Relaxed structures from a DFT study of the aqueous equilibrium [Cu(C6H5O7)(H2O)3]⁻ ⇌ [Cu(C6H5O7)(OH)(H2O)]²⁻ + H2O + H⁺; ligand, in any protonation state: citrate

They can include metastable forms and fragments. Learned potentials proposed many of the starting structures.

A dissolved species (6 C, 1 Cu, 8 H and 9 O atoms, charge -2, doublet), relaxed in B3LYP-D4 in a continuum of water:
24
pbc="F F F"
Cu 0.366 -0.549 1.879
O -0.405 -0.831 0.055
C 0.1 0.169 -0.853
C -0.832 0.203 -2.075
C -2.312 0.401 -1.721
O -2.712 -0.119 -0.622
O -3.051 1.015 -2.521
C 1.517 -0.239 -1.263
C 2.558 -0.429 -0.159
O 2.193 -0.608 1.058
O 3.758 -0.445 -0.498
C 0.128 1.562 -0.14
O 0.31 2.57 -0.858
O -0.009 1.566 1.118
H -0.507 0.978 -2.778
H -0.755 -0.768 -2.594
H 1.454 -1.205 -1.793
H 1.913 0.49 -1.983
O 1.035 -0.511 3.65
O -1.523 -0.954 2.665
H -1.417 -0.7 -0.001
H 1.999 -0.431 3.609
H -2.24 -0.469 2.224
H -1.57 -0.695 3.6

A dissolved species (6 C, 1 Cu, 12 H and 11 O atoms, charge -2, doublet), relaxed in B3LYP-D4 in a continuum of water:
30
pbc="F F F"
Cu 0.329 -1.799 -1.323
O -0.466 0.284 -0.702
C -0.591 1.218 0.374
C 0.762 1.384 1.104
C 1.93 1.442 0.123
O 2.639 0.379 0.005
O 2.129 2.487 -0.532
C -1.71 0.776 1.35
C -1.316 -0.325 2.339
O -1.289 -0.046 3.558
O -1.024 -1.485 1.883
C -1.03 2.575 -0.281
O -1.149 3.581 0.454
O -1.247 2.523 -1.524
H 0.921 0.547 1.795
H 0.724 2.308 1.697
H -2.561 0.429 0.743
H -2.033 1.649 1.931
O -0.495 -2.079 -2.998
O -1.277 -2.668 -0.393
O 2.023 -0.992 -2.179
O 1.293 -1.864 0.456
H -1.354 -2.159 0.477
H 2.444 -0.418 -1.481
H 0.601 -1.714 1.143
H 0.047 -1.659 -3.681
H -2.081 -2.479 -0.902
H 2.685 -1.659 -2.419
H -0.769 0.807 -1.48
H 1.865 -1.042 0.462

A dissolved species (6 C, 1 Cu, 10 H and 10 O atoms, charge -2, doublet), relaxed in B3LYP-D4 in a continuum of water:
27
pbc="F F F"
Cu 0.112 0.568 1.785
O 0.825 -0.316 0.128
C 0.575 0.166 -1.205
C -0.802 -0.352 -1.677
C -0.972 -1.87 -1.541
O -1.544 -2.508 -2.447
O -0.532 -2.397 -0.455
C 0.643 1.699 -1.182
C -0.496 2.386 -0.436
O -0.763 2.007 0.765
O -1.127 3.303 -0.993
C 1.695 -0.375 -2.163
O 1.59 -0.04 -3.371
O 2.595 -1.098 -1.671
H -1.588 0.102 -1.051
H -0.979 -0.043 -2.713
H 0.66 2.072 -2.211
H 1.591 1.99 -0.699
O -0.224 1.393 3.459
O -1.671 -1.04 1.739
O 1.349 -0.784 2.79
H 0.472 -1.261 0.113
H -0.762 2.183 3.305
H -1.39 -1.654 1.026
H -1.674 -1.576 2.546
H 1.324 -1.688 2.434
H 1.096 -0.866 3.724

A dissolved species (6 C, 1 Cu, 6 H and 8 O atoms, charge -2, doublet), relaxed in B3LYP-D4 in a continuum of water:
21
pbc="F F F"
Cu 1.682 -0.824 0.786
O -2.423 0.154 -0.631
C -1.022 0.022 -0.409
C -0.737 0.55 1.027
C -0.732 -0.497 2.144
O 0.376 -1.126 2.331
O -1.757 -0.701 2.82
C -0.297 0.89 -1.468
C 1.233 0.972 -1.589
O 2.027 0.442 -0.733
O 1.659 1.623 -2.566
C -0.662 -1.468 -0.671
O 0.495 -1.885 -0.331
O -1.508 -2.168 -1.253
H 0.222 1.086 1.052
H -1.516 1.296 1.229
H -0.64 1.927 -1.316
H -0.67 0.589 -2.459
O 3.167 -0.381 1.842
H 3.786 0.148 1.318
H -2.684 -0.651 -1.122

A dissolved species (6 C, 1 Cu, 10 H and 10 O atoms, charge -2, doublet), relaxed in B3LYP-D4 in a continuum of water:
27
pbc="F F F"
Cu -0.103 -0.776 1.923
O -0.824 -0.3 -0.275
C 0.188 0.452 -0.956
C -0.409 1.816 -1.331
C -1.022 2.563 -0.144
O -2.209 2.958 -0.23
O -0.275 2.751 0.872
C 0.615 -0.3 -2.24
C 1.086 -1.733 -1.979
O 2.163 -2.133 -2.465
O 0.304 -2.454 -1.262
C 1.448 0.626 -0.055
O 1.464 0.06 1.093
O 2.41 1.266 -0.511
H 0.385 2.445 -1.761
H -1.175 1.661 -2.103
H 1.393 0.271 -2.759
H -0.267 -0.358 -2.9
O 0.692 -2.627 1.385
O -1.488 -1.71 2.808
O -0.494 1.028 2.812
H -0.437 1.742 2.103
H -2.095 -1.101 3.252
H 0.1 -3.32 1.719
H -0.707 -1.236 -0.58
H 0.642 -2.691 0.393
H -1.383 1.1 3.191

A dissolved species (6 C, 1 Cu, 8 H and 9 O atoms, charge -2, doublet), relaxed in B3LYP-D4 in a continuum of water:
24
pbc="F F F"
Cu 0.389 0.865 1.807
O 0.947 -0.221 -0.12
C -0.33 -0.375 -0.748
C -0.693 0.951 -1.429
C -0.813 2.22 -0.581
O -0.399 2.247 0.632
O -1.299 3.226 -1.137
C -0.237 -1.497 -1.794
C 0.212 -2.847 -1.219
O 0.973 -2.818 -0.197
O -0.161 -3.896 -1.798
C -1.419 -0.715 0.318
O -2.456 -1.297 -0.044
O -1.195 -0.344 1.522
H -1.639 0.83 -1.975
H 0.079 1.162 -2.189
H -1.192 -1.617 -2.319
H 0.513 -1.198 -2.545
O 1.912 2.247 2.133
O 1.098 -0.148 3.247
H 0.595 -0.972 3.314
H 2.277 2.194 3.032
H 1.227 -1.159 0.068
H 1.611 3.164 2.023

A dissolved species (6 C, 1 Cu, 12 H and 11 O atoms, charge -2, doublet), relaxed in B3LYP-D4 in a continuum of water:
30
pbc="F F F"
Cu -0.225 -0.193 1.672
O -0.66 -0.166 -0.371
C 0.423 0.403 -1.132
C 0.144 1.912 -1.358
C -1.35 2.2 -1.549
O -1.998 2.576 -0.523
O -1.852 2.046 -2.691
C 0.555 -0.369 -2.454
C 0.674 -1.887 -2.284
O 1.442 -2.53 -3.027
O -0.072 -2.418 -1.384
C 1.722 0.332 -0.288
O 1.569 0.212 0.98
O 2.823 0.454 -0.844
H 0.502 2.484 -0.493
H 0.708 2.238 -2.242
H 1.411 0.015 -3.02
H -0.351 -0.181 -3.053
O 0.598 -0.21 3.628
O 0.496 -2.637 1.358
O -1.943 -0.714 2.29
O -0.831 2.086 1.848
H 0.06 -0.767 4.213
H -1.28 2.3 0.981
H -2.046 -1.662 2.118
H -0.184 -3.222 1.724
H -0.666 -1.138 -0.647
H 0.378 -2.701 0.386
H -1.533 2.139 2.513
H 1.487 -0.602 3.649

A dissolved species (6 C, 1 Cu, 8 H and 9 O atoms, charge -2, doublet), relaxed in B3LYP-D4 in a continuum of water:
24
pbc="F F F"
Cu -0.509 0.732 -1.86
O -0.571 -0.825 -0.192
C 0.112 -0.139 0.864
C 0.613 -1.17 1.887
C 1.537 -2.24 1.289
O 1.348 -2.553 0.069
O 2.397 -2.769 2.034
C -0.876 0.826 1.532
C -1.512 1.951 0.709
O -2.141 2.822 1.345
O -1.424 1.973 -0.569
C 1.309 0.675 0.281
O 1.226 1.022 -0.949
O 2.261 0.972 1.019
H -0.266 -1.693 2.299
H 1.116 -0.671 2.724
H -1.713 0.227 1.929
H -0.391 1.293 2.401
O -2.035 0.588 -2.976
O 0.562 -0.289 -3.328
H 0.027 -1.6 -0.387
H -2.774 1.03 -2.535
H 0.208 -0.138 -4.219
H 1.496 -0.024 -3.365

A dissolved species (6 C, 1 Cu, 10 H and 10 O atoms, charge -2, doublet), relaxed in B3LYP-D4 in a continuum of water:
27
pbc="F F F"
Cu 0.082 -2.057 0.306
O -0.803 0.005 -0.445
C 0.091 1.065 -0.087
C 0.566 1.742 -1.382
C 1.173 0.772 -2.398
O 2.105 0.007 -1.987
O 0.74 0.789 -3.575
C -0.655 2.098 0.793
C -1.307 1.485 2.035
O -2.028 0.443 1.829
O -1.132 2.009 3.154
C 1.3 0.518 0.73
O 1.319 -0.724 1.039
O 2.174 1.323 1.095
H 1.328 2.495 -1.13
H -0.288 2.263 -1.835
H 0.032 2.903 1.079
H -1.461 2.536 0.181
O 1.442 -2.381 -1.19
O -1.09 -3.443 -0.221
O -0.952 -1.988 2.114
H -0.858 -3.791 -1.093
H 1.725 -1.484 -1.55
H -1.678 -2.63 2.068
H -1.391 -1.095 2.163
H 1.079 -2.871 -1.945
H -1.511 0.012 0.25

A dissolved species (6 C, 1 Cu, 12 H and 11 O atoms, charge -2, doublet), relaxed in B3LYP-D4 in a continuum of water:
30
pbc="F F F"
Cu 0.349 -1.781 -1.31
O -0.451 0.31 -0.752
C -0.618 1.263 0.302
C 0.693 1.415 1.106
C 1.917 1.444 0.195
O 2.619 0.37 0.137
O 2.168 2.475 -0.463
C -1.798 0.857 1.22
C -1.481 -0.23 2.25
O -1.529 0.069 3.464
O -1.173 -1.401 1.832
C -0.994 2.617 -0.397
O -1.134 3.637 0.315
O -1.144 2.549 -1.65
H 0.798 0.585 1.814
H 0.636 2.347 1.686
H -2.62 0.511 0.572
H -2.14 1.746 1.765
O -0.329 -2.089 -3.043
O -1.406 -2.502 -0.5
O 2.12 -1.024 -2.058
O 1.198 -1.843 0.528
H -1.447 -2.06 0.408
H 2.504 -0.45 -1.339
H 0.467 -1.669 1.168
H 0.319 -1.767 -3.686
H -1.384 -3.457 -0.332
H 2.779 -1.713 -2.238
H -0.706 0.826 -1.553
H 1.787 -1.033 0.561

A dissolved species (6 C, 1 Cu, 8 H and 9 O atoms, charge -2, doublet), relaxed in B3LYP-D4 in a continuum of water:
24
pbc="F F F"
Cu 0.834 0.788 1.536
O 0.944 -0.392 -0.144
C -0.368 -0.37 -0.744
C -0.469 0.847 -1.673
C -0.265 2.249 -1.08
O 0.176 2.384 0.102
O -0.535 3.213 -1.841
C -0.552 -1.667 -1.55
C -0.274 -2.947 -0.751
O 0.648 -2.881 0.132
O -0.922 -3.982 -1.021
C -1.436 -0.271 0.383
O -2.62 -0.532 0.126
O -1.017 0.104 1.537
H -1.449 0.83 -2.172
H 0.286 0.726 -2.467
H -1.56 -1.702 -1.979
H 0.164 -1.651 -2.389
O 0.473 1.662 3.386
O 2.678 1.151 1.737
H 3.13 0.935 0.909
H 1.269 1.683 3.942
H 1.065 -1.371 0.114
H -0.2 1.195 3.909

A dissolved species (6 C, 1 Cu, 12 H and 11 O atoms, charge -2, doublet), relaxed in B3LYP-D4 in a continuum of water:
30
pbc="F F F"
Cu -2.098 0.692 -1.319
O 2.739 -0.318 0.193
C 1.44 -0.825 0.462
C 0.869 -0.258 1.789
C 0.24 1.127 1.662
O 0.832 1.99 0.951
O -0.857 1.342 2.26
C 1.486 -2.372 0.521
C 2.459 -2.92 1.576
O 3.579 -2.329 1.689
O 2.113 -3.928 2.24
C 0.515 -0.443 -0.714
O -0.73 -0.42 -0.429
O 0.991 -0.211 -1.844
H 0.121 -0.945 2.204
H 1.697 -0.2 2.513
H 1.833 -2.745 -0.458
H 0.479 -2.773 0.695
O -0.785 2.65 -1.122
O -3.662 1.471 -2.047
O -1.258 0.218 -3.142
O -2.915 0.888 0.574
H -2.197 1.084 1.237
H -0.307 0.074 -2.857
H -0.195 2.517 -0.336
H -3.57 1.54 -3.008
H 3.339 -0.899 0.727
H -1.257 0.976 -3.749
H -3.521 1.645 0.6
H -1.378 3.373 -0.871

A dissolved species (6 C, 1 Cu, 10 H and 10 O atoms, charge -2, doublet), relaxed in B3LYP-D4 in a continuum of water:
27
pbc="F F F"
Cu 1.187 -1.298 -0.001
O -0.188 0.153 1.174
C -0.382 1.226 0.252
C -0.878 2.465 1.021
C -2.123 2.221 1.89
O -2.26 1.07 2.418
O -2.916 3.178 2.065
C -1.407 0.83 -0.832
C -1.142 -0.403 -1.698
O -0.202 -1.224 -1.417
O -1.904 -0.579 -2.673
C 0.976 1.523 -0.436
O 1.835 0.579 -0.463
O 1.155 2.641 -0.954
H -0.079 2.796 1.706
H -1.077 3.291 0.328
H -1.563 1.679 -1.514
H -2.378 0.65 -0.342
O 2.535 -2.272 -1.892
O 2.543 -1.644 1.294
O 0.372 -3.191 0.489
H 3.067 -0.838 1.401
H 1.82 -2.486 -2.512
H 0.022 -3.659 -0.286
H 2.918 -3.132 -1.661
H -0.98 0.202 1.779
H 1.048 -3.778 0.864

A dissolved species (6 C, 1 Cu, 14 H and 12 O atoms, charge -2, doublet), relaxed in B3LYP-D4 in a continuum of water:
33
pbc="F F F"
Cu -0.973 1.187 -2.023
O 2.805 -0.528 2.27
C 1.494 -0.614 1.717
C 1.586 -1.299 0.313
C 0.383 -1.025 -0.577
O 0.477 0.03 -1.292
O -0.613 -1.785 -0.555
C 0.58 -1.411 2.663
C 1.111 -2.8 3.048
O 0.279 -3.728 3.211
O 2.366 -2.925 3.218
C 0.968 0.835 1.509
O 1.777 1.696 1.082
O -0.26 1.045 1.726
H 1.71 -2.382 0.454
H 2.481 -0.9 -0.182
H 0.465 -0.845 3.603
H -0.419 -1.517 2.225
O -1.959 1.312 -0.245
O -2.502 -0.871 -2.271
O -0.244 1.192 -3.779
O -2.387 2.558 -2.72
O 0.436 3.038 -0.997
H 2.949 -1.42 2.684
H -2.574 0.569 -0.145
H -1.318 1.238 0.523
H -1.84 -1.301 -1.668
H -2.282 -1.198 -3.156
H 0.516 0.593 -3.785
H -2.506 2.473 -3.68
H -3.27 2.434 -2.335
H 0.898 2.632 -0.225
H -0.134 3.718 -0.609

A dissolved species (6 C, 1 Cu, 8 H and 9 O atoms, charge -2, doublet), relaxed in B3LYP-D4 in a continuum of water:
24
pbc="F F F"
Cu 1.47 -1.58 -0.093
O 0.052 -0.155 0.955
C -0.11 0.9 0.005
C -0.674 2.139 0.724
C -1.959 1.875 1.526
O -2.093 0.73 2.067
O -2.786 2.812 1.638
C -1.062 0.469 -1.132
C -0.721 -0.766 -1.969
O 0.198 -1.582 -1.604
O -1.398 -0.953 -3
C 1.281 1.206 -0.608
O 2.138 0.255 -0.602
O 1.494 2.325 -1.104
H 0.079 2.499 1.446
H -0.853 2.949 0.008
H -1.2 1.308 -1.829
H -2.054 0.268 -0.694
O 2.893 -1.933 1.112
O 0.773 -3.503 0.299
H 3.419 -1.126 1.205
H 0.41 -3.938 -0.49
H -0.775 -0.111 1.516
H 1.477 -4.087 0.625

A dissolved species (6 C, 1 Cu, 10 H and 10 O atoms, charge -2, doublet), relaxed in B3LYP-D4 in a continuum of water:
27
pbc="F F F"
Cu 1.183 -1.297 -0.003
O -0.195 0.154 1.168
C -0.39 1.226 0.246
C -0.889 2.465 1.014
C -2.136 2.219 1.88
O -2.269 1.07 2.411
O -2.933 3.174 2.049
C -1.412 0.829 -0.84
C -1.144 -0.405 -1.703
O -0.204 -1.225 -1.42
O -1.905 -0.583 -2.679
C 0.969 1.525 -0.439
O 1.83 0.583 -0.465
O 1.148 2.643 -0.959
H -0.092 2.798 1.7
H -1.088 3.29 0.32
H -1.568 1.678 -1.522
H -2.383 0.647 -0.351
O 2.548 -2.258 -1.87
O 2.536 -1.638 1.297
O 0.37 -3.192 0.491
H 3.056 -0.831 1.409
H 1.869 -2.573 -2.487
H 0.015 -3.662 -0.282
H 3.023 -3.059 -1.602
H -0.988 0.203 1.773
H 1.048 -3.779 0.862

A dissolved species with 12 outer waters (6 C, 1 Cu, 32 H and 21 O atoms, charge -2, doublet), relaxed in B3LYP-D4 in a continuum of water:
60
pbc="F F F"
Cu -0.741 1.353 -1.826
O -1.078 -0.285 -0.243
C -0.373 0.244 0.884
C -0.065 -0.888 1.874
C 0.73 -2.044 1.276
O 0.651 -2.246 0.03
O 1.415 -2.76 2.064
C -1.277 1.284 1.56
C -1.847 2.435 0.737
O -2.573 3.254 1.361
O -1.637 2.562 -0.509
C 0.933 0.942 0.402
O 0.926 1.431 -0.771
O 1.915 1.034 1.169
H -1.024 -1.306 2.226
H 0.457 -0.499 2.756
H -2.148 0.754 1.98
H -0.747 1.726 2.417
O -2.226 1.523 -3.045
O 0.242 0.253 -3.214
H -0.579 -1.104 -0.485
H -2.747 2.299 -2.791
H -0.008 0.539 -4.125
H 1.234 0.26 -3.14
O -1.042 1.318 -5.381
H -1.516 0.674 -5.928
H -1.624 1.466 -4.575
O 4.821 -2.312 0.531
H 4.422 -3.172 0.797
H 4.453 -1.681 1.192
O -4.832 0.514 0.009
H -4.464 0.17 -0.836
H -4.867 1.488 -0.098
O -3.457 2.755 3.902
H -3.98 3.537 4.131
H -3.119 2.936 2.99
O 3.52 -0.794 2.506
H 2.956 -0.119 2.068
H 2.902 -1.538 2.634
O -4.887 3.365 -0.131
H -5.611 3.697 0.421
H -4.076 3.475 0.419
O 2.945 -2.211 -1.514
H 3.666 -2.189 -0.839
H 2.121 -2.27 -0.979
O 3.288 -4.541 1.261
H 2.534 -3.938 1.496
H 3.004 -4.988 0.449
O 2.915 0.1 -2.843
H 2.951 -0.788 -2.382
H 3.446 -0.003 -3.647
O 4.159 1.36 -0.579
H 3.419 1.316 0.063
H 3.775 0.992 -1.401
O -3.756 -0.524 -2.355
H -3.188 0.245 -2.666
H -4.431 -0.637 -3.04
O 1.105 -2.615 4.792
H 1.216 -2.65 3.811
H 1.798 -3.196 5.137

A dissolved species with 12 outer waters (6 C, 1 Cu, 32 H and 21 O atoms, charge -2, doublet), relaxed in B3LYP-D4 in a continuum of water:
60
pbc="F F F"
Cu -0.044 1.025 -1.712
O -0.585 -0.681 -0.308
C -0.109 -0.227 0.962
C 0.044 -1.436 1.9
C 1.001 -2.5 1.372
O 1.004 -2.711 0.113
O 1.734 -3.123 2.181
C -1.135 0.752 1.543
C -1.46 2.028 0.774
O -2.084 2.917 1.399
O -1.149 2.166 -0.458
C 1.241 0.522 0.76
O 1.447 1.036 -0.384
O 2.041 0.618 1.714
H -0.948 -1.908 1.994
H 0.351 -1.112 2.899
H -2.091 0.214 1.656
H -0.82 1.044 2.554
O -1.279 1.287 -3.166
O 1.115 -0.047 -2.972
H -0.041 -1.49 -0.501
H -1.826 2.077 -3.019
H 0.982 0.247 -3.905
H 2.098 -0.051 -2.791
O -2.453 5.446 0.313
H -2.565 5.211 -0.626
H -2.311 4.564 0.731
O 0.197 1.06 -5.309
H -0.228 0.436 -5.916
H -0.479 1.229 -4.582
O -3.011 -1.811 -0.996
H -2.26 -1.322 -0.597
H -2.999 -1.504 -1.935
O 4.06 -1.343 1.937
H 3.468 -2.059 2.233
H 3.454 -0.575 1.875
O 1.87 -2.405 4.801
H 1.805 -2.687 3.851
H 2.73 -2.735 5.1
O -2.632 3.782 -2.106
H -3.555 3.502 -2.016
H -2.144 3.257 -1.427
O -2.814 -0.825 -3.571
H -2.228 -0.02 -3.421
H -2.279 -1.426 -4.11
O -2.834 2.638 4.031
H -3.49 3.335 4.17
H -2.567 2.73 3.084
O 3.72 -0.18 -2.42
H 4.246 -0.464 -3.182
H 3.732 -0.952 -1.79
O 3.656 -2.249 -0.695
H 3.937 -1.911 0.186
H 2.719 -2.505 -0.541
O 1.868 0.396 4.509
H 1.865 0.482 3.533
H 1.882 -0.576 4.659
O -1.344 -4.108 -0.884
H -0.527 -3.698 -0.541
H -1.975 -3.357 -0.956

A dissolved species with 12 outer waters (6 C, 1 Cu, 34 H and 22 O atoms, charge -2, doublet), relaxed in B3LYP-D4 in a continuum of water:
63
pbc="F F F"
Cu 0.559 -1.136 0.41
O -0.722 0.253 1.645
C -1.103 1.287 0.737
C -1.552 2.527 1.53
C -2.651 2.257 2.563
O -2.691 1.105 3.102
O -3.435 3.194 2.857
C -2.235 0.802 -0.192
C -1.96 -0.42 -1.059
O -0.882 -1.082 -0.956
O -2.852 -0.747 -1.886
C 0.13 1.627 -0.13
O 1.07 0.753 -0.17
O 0.147 2.691 -0.767
H -0.687 2.92 2.091
H -1.881 3.316 0.845
H -2.539 1.619 -0.863
H -3.118 0.562 0.421
O 2.092 -2.698 -2.625
O 2.194 -1.462 1.35
O -0.05 -3.049 0.735
H 2.59 -0.662 1.748
H 1.937 -1.757 -2.838
H -0.065 -3.531 -0.145
H 2.721 -2.669 -1.866
H -1.433 0.247 2.338
H 0.587 -3.522 1.322
O -5.171 0.694 -2.12
H -5.658 0.264 -2.838
H -4.334 0.174 -2.038
O 3.805 -2.402 -0.473
H 4.327 -3.124 -0.094
H 3.213 -2.049 0.272
O 3.565 0.811 2.474
H 3.737 1.184 1.573
H 4.43 0.511 2.792
O -0.047 -4.159 -1.684
H 0.688 -3.627 -2.078
H -0.867 -3.839 -2.13
O 4.595 -0.165 -1.903
H 4.458 -0.986 -1.378
H 3.729 -0.047 -2.357
O -2.348 -3.224 -2.943
H -3.13 -3.762 -2.746
H -2.551 -2.328 -2.568
O -4.587 0.676 5.008
H -5.037 1.522 5.149
H -3.91 0.871 4.309
O 1.95 0.156 -2.788
H 1.838 1.055 -3.172
H 1.632 0.289 -1.87
O 1.902 -3.767 2.535
H 2.603 -4.353 2.212
H 2.138 -2.853 2.185
O 3.683 1.756 -0.093
H 4.143 1.119 -0.69
H 2.74 1.5 -0.189
O -3.268 5.652 1.708
H -3.321 4.752 2.121
H -3.919 6.183 2.19
O 1.465 2.867 -3.193
H 1.056 2.852 -2.293
H 2.283 3.375 -3.085

A dissolved species with 12 outer waters (6 C, 1 Cu, 34 H and 22 O atoms, charge -2, doublet), relaxed in B3LYP-D4 in a continuum of water:
63
pbc="F F F"
Cu 1.164 -1.383 0.111
O -0.36 -0.193 1.46
C -0.731 0.92 0.648
C -1.332 2.025 1.532
C -2.522 1.578 2.381
O -2.566 0.384 2.784
O -3.392 2.458 2.667
C -1.74 0.501 -0.445
C -1.299 -0.536 -1.471
O -0.345 -1.348 -1.21
O -1.927 -0.591 -2.552
C 0.548 1.43 -0.052
O 1.51 0.599 -0.163
O 0.574 2.587 -0.51
H -0.56 2.374 2.239
H -1.625 2.887 0.921
H -2.082 1.391 -0.989
H -2.629 0.074 0.051
O 2.521 -1.774 -1.899
O 2.727 -1.563 1.251
O 0.659 -3.341 0.485
H 2.754 -0.841 1.895
H 2.316 -2.494 -2.533
H 0.36 -3.793 -0.343
H 3.442 -1.888 -1.589
H -1.131 -0.344 2.058
H 1.424 -3.84 0.858
O 2.916 -4.107 1.816
H 3.648 -4.455 1.284
H 2.958 -3.108 1.702
O 1.411 -3.411 -3.865
H 1.814 -3.831 -4.639
H 0.866 -2.653 -4.211
O 4.786 -1.435 -0.371
H 5.524 -1.972 -0.048
H 4.058 -1.499 0.327
O 2.108 0.275 -3.725
H 2.189 1.165 -3.313
H 2.322 -0.367 -3.009
O -2.437 4.939 3.533
H -2.812 5.583 2.915
H -2.757 4.071 3.2
O -0.449 -4.009 -1.901
H -0.588 -3.038 -1.815
H 0.218 -4.059 -2.619
O -5.577 2.21 4.264
H -4.767 2.301 3.698
H -5.385 2.73 5.058
O 2.552 2.741 -2.459
H 3.311 2.364 -1.971
H 1.839 2.758 -1.774
O -4.662 -0.479 4.373
H -5.139 0.369 4.488
H -3.901 -0.213 3.805
O -0.05 -1.212 -4.56
H -0.757 -1.091 -3.886
H 0.644 -0.559 -4.302
O 4.14 1.32 -0.544
H 4.579 0.446 -0.567
H 3.2 1.09 -0.362
O -4.221 4.101 0.571
H -3.436 4.235 0.02
H -3.906 3.524 1.303
